Relaxed crystal structures

As2Te2Se (R-3m), relaxed in optB86b-vdW:
{"group": "R-3m", "cell": {"a": 3.975, "c": 29.119}, "sites": [["As", "6c", 0, 0, 0.3907], ["Te", "6c", 0, 0, 0.2198], ["Se", "3a", 0, 0, 0]]}

As2Te2S (R-3m), relaxed in optB86b-vdW:
{"group": "R-3m", "cell": {"a": 3.919, "c": 28.786}, "sites": [["As", "6c", 0, 0, 0.3874], ["Te", "6c", 0, 0, 0.222], ["S", "3a", 0, 0, 0]]}

Bi2Te2Se (R-3m), relaxed in optB86b-vdW:
{"group": "R-3m", "cell": {"a": 4.318, "c": 30.456}, "sites": [["Bi", "6c", 0, 0, 0.3941], ["Te", "6c", 0, 0, 0.2142], ["Se", "3a", 0, 0, 0]]}

As2SeS2 (R-3m), relaxed in optB86b-vdW:
{"group": "R-3m", "cell": {"a": 3.684, "c": 27.26}, "sites": [["As", "6c", 0, 0, 0.3996], ["S", "6c", 0, 0, 0.2177], ["Se", "3a", 0, 0, 0]]}

Sb2Te2S (R-3m), relaxed in optB86b-vdW:
{"group": "R-3m", "cell": {"a": 4.171, "c": 29.593}, "sites": [["Sb", "6c", 0, 0, 0.3896], ["Te", "6c", 0, 0, 0.2173], ["S", "3a", 0, 0, 0]]}

Sb2Te3 (R-3m), relaxed in optB86b-vdW:
{"group": "R-3m", "cell": {"a": 4.311, "c": 30.395}, "sites": [["Sb", "6c", 0, 0, 0.3985], ["Te", "6c", 0, 0, 0.2116], ["Te", "3a", 0, 0, 0]]}
